Relaxed surfaces of PtAg2 (Immm)

Miller indices refer to the conventional cell with roughly a = 2.9 Å, b = 8.6 Å, c = 4.0 Å. A slab's termination, or an adsorbate's site, needn't be the most stable one. Unless it was free, the lattice is the bulk crystal's, which may come from another functional.

A (101) slab (8 Ag and 4 Pt atoms), relaxed in RPBE:
12
Lattice="5.0445 0 0 -2.4816 4.3919 0 0 0 21.499" pbc="T T F"
Ag 2.573 1.527 7.116
Ag 0.063 2.991 7.116
Pt 0.08 0.137 7.322
Pt 0.828 1.42 9.591
Ag 3.343 2.861 9.561
Ag 0.846 4.318 9.561
Ag 4.14 1.318 11.938
Pt 1.61 2.759 11.908
Ag -0.889 4.252 11.938
Pt 2.358 4.041 14.177
Ag 2.375 1.187 14.383
Ag -0.135 2.652 14.383

A (101) slab with OH added as an adsorbate (24 Ag, 1 H, 1 O and 12 Pt atoms), relaxed in RPBE with the first 18 atoms held:
38
Lattice="-7.5261 4.3919 0 -0.0813 -8.7838 0 0 0 21.499" pbc="T T F"
Ag -2.553 -7.257 5.866
Ag -5.062 -5.793 5.866
Ag -5.034 -2.865 5.866
Ag -7.544 -1.401 5.866
Ag -2.499 -1.401 5.866
Ag -7.516 1.527 5.866
Pt -7.527 -4.255 6.072
Pt -2.483 -4.255 6.072
Pt -4.964 0.137 6.072
Ag -1.783 -5.923 8.311
Ag -4.28 -4.466 8.311
Pt -6.779 -2.972 8.341
Pt -1.735 -2.972 8.341
Ag -4.264 -1.531 8.311
Ag -6.762 -0.074 8.311
Ag -1.717 -0.074 8.311
Pt -4.216 1.42 8.341
Ag -6.746 2.861 8.311
Pt -5.993 -1.619 10.638
Pt -0.948 -1.622 10.65
Ag -0.98 -7.445 10.671
Pt -3.482 -5.991 10.712
Ag -5.997 -4.524 10.664
Ag -0.977 -4.513 10.699
Ag -3.45 -3.057 10.715
Ag -3.435 -0.129 10.682
Ag -5.929 1.338 10.66
Pt -5.247 -0.32 12.896
Pt -0.193 -0.301 12.897
Pt -2.792 -4.718 12.999
Ag -0.212 -6.09 13.105
Ag -5.274 -3.159 13.077
Ag -0.114 -3.141 13.099
Ag -2.661 1.224 13.1
Ag -5.175 2.688 13.108
Ag -2.7 -1.66 13.209
O -2.341 -3.568 14.741
H -3.058 -3.662 15.391

A (101) slab with OH added as an adsorbate (24 Ag, 1 H, 1 O and 12 Pt atoms), relaxed in RPBE with the first 18 atoms held:
38
Lattice="-7.5261 4.3919 0 -0.0813 -8.7838 0 0 0 21.499" pbc="T T F"
Ag -2.553 -7.257 5.866
Ag -5.062 -5.793 5.866
Ag -5.034 -2.865 5.866
Ag -7.544 -1.401 5.866
Ag -2.499 -1.401 5.866
Ag -7.516 1.527 5.866
Pt -7.527 -4.255 6.072
Pt -2.483 -4.255 6.072
Pt -4.964 0.137 6.072
Ag -1.783 -5.923 8.311
Ag -4.28 -4.466 8.311
Pt -6.779 -2.972 8.341
Pt -1.735 -2.972 8.341
Ag -4.264 -1.531 8.311
Ag -6.762 -0.074 8.311
Ag -1.717 -0.074 8.311
Pt -4.216 1.42 8.341
Ag -6.746 2.861 8.311
Pt -3.507 -6.015 10.644
Pt -0.941 -1.623 10.637
Ag -0.987 -7.448 10.688
Ag -6.01 -4.504 10.653
Ag -0.957 -4.516 10.674
Ag -3.469 -3.053 10.667
Pt -5.985 -1.586 10.713
Ag -3.443 -0.118 10.724
Ag -5.931 1.31 10.693
Pt -2.733 -4.718 12.898
Pt -0.172 -0.34 12.896
Pt -5.221 -0.35 13.004
Ag -0.189 -6.112 13.104
Ag -5.203 -3.19 13.097
Ag -0.143 -3.187 13.111
Ag -2.627 -1.77 13.086
Ag -5.152 2.719 13.074
Ag -2.606 1.228 13.231
O -4.259 0.279 14.798
H -4.834 0.882 15.301

A (101) slab with O2H added as an adsorbate (24 Ag, 1 H, 2 O and 12 Pt atoms), relaxed in RPBE with the first 18 atoms held:
39
Lattice="-7.5261 4.3919 0 -0.0813 -8.7838 0 0 0 21.499" pbc="T T F"
Ag -2.553 -7.257 5.866
Ag -5.062 -5.793 5.866
Ag -5.034 -2.865 5.866
Ag -7.544 -1.401 5.866
Ag -2.499 -1.401 5.866
Ag -7.516 1.527 5.866
Pt -7.527 -4.255 6.072
Pt -2.483 -4.255 6.072
Pt -4.964 0.137 6.072
Ag -1.783 -5.923 8.311
Ag -4.28 -4.466 8.311
Pt -6.779 -2.972 8.341
Pt -1.735 -2.972 8.341
Ag -4.264 -1.531 8.311
Ag -6.762 -0.074 8.311
Ag -1.717 -0.074 8.311
Pt -4.216 1.42 8.341
Ag -6.746 2.861 8.311
Pt -3.508 -6.015 10.644
Pt -0.944 -1.62 10.634
Ag -0.968 -7.447 10.663
Ag -6.001 -4.509 10.665
Ag -0.956 -4.521 10.668
Ag -3.461 -3.056 10.669
Pt -5.962 -1.582 10.724
Ag -3.456 -0.125 10.711
Ag -5.931 1.32 10.709
Pt -2.756 -4.711 12.904
Pt -0.186 -0.329 12.89
Pt -5.248 -0.323 13.031
Ag -0.21 -6.103 13.1
Ag -5.215 -3.18 13.099
Ag -0.21 -3.167 13.089
Ag -2.671 -1.725 13.098
Ag -2.605 1.235 13.124
Ag -5.169 2.707 13.133
O -5.1 0.423 14.94
O -3.719 0.321 15.534
H -3.832 0.934 16.287

A (101) slab with O2H added as an adsorbate (24 Ag, 1 H, 2 O and 12 Pt atoms), relaxed in RPBE with the first 18 atoms held:
39
Lattice="-7.5261 4.3919 0 -0.0813 -8.7838 0 0 0 21.499" pbc="T T F"
Ag -2.553 -7.257 5.866
Ag -5.062 -5.793 5.866
Ag -5.034 -2.865 5.866
Ag -7.544 -1.401 5.866
Ag -2.499 -1.401 5.866
Ag -7.516 1.527 5.866
Pt -7.527 -4.255 6.072
Pt -2.483 -4.255 6.072
Pt -4.964 0.137 6.072
Ag -1.783 -5.923 8.311
Ag -4.28 -4.466 8.311
Pt -6.779 -2.972 8.341
Pt -1.735 -2.972 8.341
Ag -4.264 -1.531 8.311
Ag -6.762 -0.074 8.311
Ag -1.717 -0.074 8.311
Pt -4.216 1.42 8.341
Ag -6.746 2.861 8.311
Pt -3.513 -6.02 10.64
Pt -0.947 -1.623 10.638
Ag -0.981 -7.458 10.658
Ag -6.013 -4.517 10.663
Ag -0.963 -4.519 10.675
Ag -3.465 -3.065 10.669
Pt -5.979 -1.599 10.718
Ag -3.47 -0.134 10.703
Ag -5.941 1.306 10.708
Pt -2.758 -4.731 12.907
Pt -0.199 -0.335 12.898
Pt -5.238 -0.337 13.034
Ag -0.225 -6.127 13.082
Ag -5.216 -3.203 13.097
Ag -0.199 -3.179 13.121
Ag -2.667 -1.739 13.092
Ag -2.643 1.213 13.121
Ag -5.168 2.703 13.105
O -5.043 -0.147 15.046
O -6.129 0.637 15.682
H -6.462 -0.027 16.318
